Relaxed crystal structures

CsCeTa2O7 (P4/mmm), relaxed in r2SCAN:
{"group": "P4/mmm", "cell": {"a": 3.887, "c": 11.404}, "sites": [["Cs", "1a", 0, 0, 0], ["Ce", "1b", 0, 0, 0.5], ["Ta", "2h", 0.5, 0.5, 0.3023], ["O", "1d", 0.5, 0.5, 0.5], ["O", "2h", 0.5, 0.5, 0.1459], ["O", "4i", 0, 0.5, 0.3398]]}

CsLaTa2O7 (P4/mmm), relaxed in r2SCAN:
{"group": "P4/mmm", "cell": {"a": 3.895, "c": 11.418}, "sites": [["Cs", "1a", 0, 0, 0], ["La", "1b", 0, 0, 0.5], ["Ta", "2h", 0.5, 0.5, 0.3013], ["O", "1d", 0.5, 0.5, 0.5], ["O", "2h", 0.5, 0.5, 0.1453], ["O", "4i", 0, 0.5, 0.3381]]}

CsYTa2O7 (P4/mmm), relaxed in r2SCAN:
{"group": "P4/mmm", "cell": {"a": 3.863, "c": 11.309}, "sites": [["Cs", "1a", 0, 0, 0], ["Y", "1b", 0, 0, 0.5], ["Ta", "2h", 0.5, 0.5, 0.3072], ["O", "1d", 0.5, 0.5, 0.5], ["O", "2h", 0.5, 0.5, 0.1489], ["O", "4i", 0, 0.5, 0.3473]]}

CsYNb2O7 (Amm2), relaxed in r2SCAN:
{"group": "Amm2", "cell": {"a": 11.268, "b": 5.457, "c": 5.563}, "sites": [["Cs", "2a", 0, 0, 0], ["Y", "2b", 0.5, 0, 0.0666], ["Nb", "4c", 0.3034, 0, 0.5027], ["O", "2b", 0.5, 0, 0.4677], ["O", "4c", 0.1459, 0, 0.4946], ["O", "8f", 0.3418, 0.2414, 0.2303]]}

LiLaTa2O7 (I-4m2), relaxed in r2SCAN:
{"group": "I-4m2", "cell": {"a": 3.868, "c": 19.851}, "sites": [["Li", "2c", 0, 0.5, 0.25], ["La", "2a", 0, 0, 0], ["Ta", "4e", 0, 0, 0.3844], ["O", "2b", 0, 0, 0.5], ["O", "4e", 0, 0, 0.2945], ["O", "4f", 0, 0.5, 0.0947], ["O", "4f", 0, 0.5, 0.9074]]}

CsCeNb2O7 (P4/mmm), relaxed in r2SCAN:
{"group": "P4/mmm", "cell": {"a": 3.898, "c": 11.311}, "sites": [["Cs", "1a", 0, 0, 0], ["Ce", "1b", 0, 0, 0.5], ["Nb", "2h", 0.5, 0.5, 0.3022], ["O", "1d", 0.5, 0.5, 0.5], ["O", "2h", 0.5, 0.5, 0.1453], ["O", "4i", 0, 0.5, 0.3401]]}

CsEuNb2O7 (Pmm2), relaxed in r2SCAN:
{"group": "Pmm2", "cell": {"a": 11.309, "b": 3.882, "c": 3.903}, "sites": [["Cs", "1a", 0, 0, 0], ["Eu", "1c", 0.5, 0, 0.0595], ["Nb", "2f", 0.302, 0.5, 0.5077], ["O", "1d", 0.5, 0.5, 0.4625], ["O", "2f", 0.1452, 0.5, 0.4959], ["O", "2e", 0.3415, 0, 0.4914], ["O", "2f", 0.3395, 0.5, 0.995]]}

CsLuTa2O7 (R3), relaxed in r2SCAN:
{"group": "R3", "cell": {"a": 6.009, "c": 22.292}, "sites": [["Cs", "3a", 0, 0, 0.172], ["Lu", "3a", 0, 0, -0.0074], ["Ta", "3a", 0, 0, 0.4085], ["Ta", "3a", 0, 0, 0.5811], ["O", "3a", 0, 0, 0.4949], ["O", "9b", 0.1202, 0.3349, 0.052], ["O", "9b", 0.9053, 0.6593, 0.9368]]}

RbLuTa2O7 (R3), relaxed in r2SCAN:
{"group": "R3", "cell": {"a": 5.885, "c": 22.151}, "sites": [["Rb", "3a", 0, 0, 0.188], ["Lu", "3a", 0, 0, 0.0124], ["Ta", "3a", 0, 0, 0.4289], ["Ta", "3a", 0, 0, 0.602], ["O", "3a", 0, 0, 0.5156], ["O", "9b", 0.0959, 0.3317, 0.0732], ["O", "9b", 0.9327, 0.6582, 0.957]]}

RbLuV2O7 (R3), relaxed in r2SCAN:
{"group": "R3", "cell": {"a": 5.634, "c": 21.586}, "sites": [["Rb", "3a", 0, 0, 0.18], ["Lu", "3a", 0, 0, 0.001], ["V", "3a", 0, 0, 0.4207], ["V", "3a", 0, 0, 0.5867], ["O", "3a", 0, 0, 0.5041], ["O", "9b", 0.1118, 0.3461, 0.064], ["O", "9b", 0.9178, 0.6449, 0.9426]]}
